Relaxed structures: β-Al0.25In0.5Ga1.25O3/β-Al0.75In0.5Ga0.75O3 on β-In0.5Ga1.5O3(001)

Each layer is strained to the substrate's lattice, and an alloy is one ordered cell. In a superlattice, the layers' middles were held while the interfaces relaxed.

Bulk beta-Al0.25In0.5Ga1.25O3, strained in its (001) plane (Al0.25In0.5Ga1.25O3), relaxed in r2SCAN:
{"group": "Pm", "cell": {"a": 5.893, "b": 3.133, "c": 12.618, "beta": 102.95}, "sites": [["Al", "1b", 0.3004, 0.5, 0.1494], ["Ga", "1a", 0.2151, 0, 0.9189], ["Ga", "1a", 0.793, 0, 0.0887], ["Ga", "1b", 0.1995, 0.5, 0.403], ["Ga", "1b", 0.7025, 0.5, 0.8526], ["Ga", "1b", 0.7965, 0.5, 0.5936], ["In", "1a", 0.3262, 0, 0.662], ["In", "1a", 0.6695, 0, 0.3367], ["O", "1a", 0.11, 0, 0.1515], ["O", "1a", 0.2551, 0, 0.4838], ["O", "1a", 0.4516, 0, 0.8403], ["O", "1a", 0.5432, 0, 0.1599], ["O", "1a", 0.7421, 0, 0.5127], ["O", "1a", 0.902, 0, 0.8489], ["O", "1b", 0.0966, 0.5, 0.6672], ["O", "1b", 0.2563, 0.5, 0.9993], ["O", "1b", 0.4033, 0.5, 0.3093], ["O", "1b", 0.5899, 0.5, 0.6851], ["O", "1b", 0.7483, 0.5, 0.0084], ["O", "1b", 0.8991, 0.5, 0.3288]]}

A superlattice of the two layers (10 Al, 20 Ga, 10 In and 60 O atoms), relaxed in r2SCAN:
100
Lattice="12.618 0 0 0 3.133 0 6.0483 0 28.5405" pbc="T T T"
O 1.749 0 0.635
O 8.314 1.567 0.572
Ga 11.3 0 1.205
Ga 4.826 1.567 1.161
O 5.774 0 1.473
O 12.259 1.567 1.473
Al 1.475 1.567 1.732
In 7.926 0 1.886
O 3.367 1.567 2.318
O 10.012 0 2.589
O 1.298 0 3.121
O 7.868 1.567 3.394
In 3.362 0 3.846
Ga 9.837 1.567 4.032
O 5.488 0 4.261
O 11.738 1.567 4.301
Ga 12.69 0 4.554
Ga 6.438 1.567 4.575
O 9.521 0 5.18
O 2.962 1.567 5.163
O 6.97 1.567 6.298
O 13.064 0 6.375
Ga 3.501 1.567 6.889
Ga 9.99 0 6.978
O 4.447 0 7.208
O 10.951 1.567 7.215
Al 12.786 1.567 7.468
In 6.601 0 7.616
O 2.049 1.567 8.059
O 8.686 0 8.336
O 12.597 0 8.863
O 6.545 1.567 9.131
In 2.043 0 9.588
Ga 8.51 1.567 9.777
O 4.169 0 10.005
O 10.415 1.567 10.04
Ga 11.366 0 10.292
Ga 5.119 1.567 10.323
O 8.196 0 10.927
O 14.272 1.567 10.909
O 5.655 1.567 12.048
O 11.745 0 12.108
Ga 14.821 1.567 12.631
Ga 8.653 0 12.734
O 9.625 1.567 12.945
O 3.155 0 12.95
Al 11.461 1.567 13.193
In 5.315 0 13.375
O 13.352 1.567 13.784
O 7.374 0 14.119
O 11.266 0 14.59
O 5.307 1.567 14.915
In 13.341 0 15.307
Al 7.185 1.567 15.548
O 15.49 0 15.707
O 9.025 1.567 15.73
Ga 9.986 0 15.978
Ga 3.815 1.567 16.033
O 12.969 1.567 16.622
O 6.947 0 16.661
O 10.365 0 17.796
O 4.348 1.567 17.752
Ga 13.516 1.567 18.342
Al 7.357 0 18.412
O 8.231 1.567 18.627
O 14.471 0 18.653
Al 10.088 1.567 18.886
In 16.644 0 19.071
O 12.022 1.567 19.465
O 6.113 0 19.746
O 9.932 0 20.268
O 16.634 1.567 20.601
In 12.023 0 20.98
Al 5.894 1.567 21.207
O 14.182 0 21.389
O 7.722 1.567 21.419
Ga 8.671 0 21.668
Ga 15.13 1.567 21.71
O 5.653 0 22.322
O 11.654 1.567 22.297
O 15.666 1.567 23.427
O 9.062 0 23.477
Ga 12.208 1.567 24.015
Al 6.049 0 24.079
O 13.159 0 24.327
O 6.922 1.567 24.305
Al 8.781 1.567 24.565
In 15.323 0 24.739
O 10.718 1.567 25.143
O 17.424 0 25.41
O 8.626 0 25.949
O 15.32 1.567 26.258
In 10.719 0 26.661
Al 17.216 1.567 26.836
O 12.881 0 27.073
O 6.423 1.567 27.112
Ga 7.38 0 27.37
Ga 13.834 1.567 27.391
O 16.943 0 27.929
O 10.338 1.567 27.976
